Relaxed crystal structures

BaSn3 (P63/mmc), relaxed in r2SCAN+rVV10:
{"group": "P6_3/mmc", "cell": {"a": 7.354, "c": 5.385}, "sites": [["Sn", "6h", 0.8605, 0.721, 0.25], ["Ba", "2c", "1/3", "2/3", 0.25]]}

BaGe3 (P63/mmc), relaxed in r2SCAN+rVV10:
{"group": "P6_3/mmc", "cell": {"a": 6.804, "c": 5.092}, "sites": [["Ge", "6h", 0.8737, 0.7474, 0.25], ["Ba", "2c", "1/3", "2/3", 0.25]]}

Au3Sn (P63/mmc), relaxed in r2SCAN+rVV10:
{"group": "P6_3/mmc", "cell": {"a": 5.712, "c": 5.368}, "sites": [["Au", "6h", 0.8341, 0.6682, 0.25], ["Sn", "2c", "1/3", "2/3", 0.25]]}

Au3In (P63/mmc), relaxed in r2SCAN+rVV10:
{"group": "P6_3/mmc", "cell": {"a": 5.997, "c": 4.652}, "sites": [["Au", "6h", 0.8338, 0.6676, 0.25], ["In", "2c", "1/3", "2/3", 0.25]]}

CaAl3 (P63/mmc), relaxed in r2SCAN+rVV10:
{"group": "P6_3/mmc", "cell": {"a": 6.488, "c": 4.562}, "sites": [["Al", "6h", 0.857, 0.714, 0.25], ["Ca", "2c", "1/3", "2/3", 0.25]]}

Cu3Sb (P63/mmc), relaxed in r2SCAN+rVV10:
{"group": "P6_3/mmc", "cell": {"a": 5.6, "c": 4.225}, "sites": [["Cu", "6h", 0.8481, 0.6962, 0.25], ["Sb", "2c", "1/3", "2/3", 0.25]]}

AgAl3 (P63/mmc), relaxed in r2SCAN+rVV10:
{"group": "P6_3/mmc", "cell": {"a": 5.631, "c": 4.805}, "sites": [["Al", "6h", 0.8352, 0.6704, 0.25], ["Ag", "2c", "1/3", "2/3", 0.25]]}

AgAl3 (Pm-3m), relaxed in r2SCAN+rVV10:
{"group": "Pm-3m", "cell": {"a": 4.031}, "sites": [["Ag", "1a", 0, 0, 0], ["Al", "3c", 0, 0.5, 0.5]]}

Cu3As (P63/mmc), relaxed in r2SCAN+rVV10:
{"group": "P6_3/mmc", "cell": {"a": 5.265, "c": 4.217}, "sites": [["Cu", "6h", 0.8379, 0.6758, 0.25], ["As", "2c", "1/3", "2/3", 0.25]]}

Cu3As (P63/mmc), relaxed in PBEsol:
{"group": "P6_3/mmc", "cell": {"a": 5.244, "c": 4.231}, "sites": [["Cu", "6h", 0.8377, 0.6754, 0.25], ["As", "2c", "1/3", "2/3", 0.25]]}

Ni3Te (P63/mmc), relaxed in r2SCAN+rVV10:
{"group": "P6_3/mmc", "cell": {"a": 5.254, "c": 4.263}, "sites": [["Ni", "6h", 0.8387, 0.6774, 0.25], ["Te", "2c", "1/3", "2/3", 0.25]]}

Cu3P (P63/mmc), relaxed in r2SCAN+rVV10:
{"group": "P6_3/mmc", "cell": {"a": 5.13, "c": 4.118}, "sites": [["Cu", "6h", 0.8336, 0.6672, 0.25], ["P", "2c", "1/3", "2/3", 0.25]]}
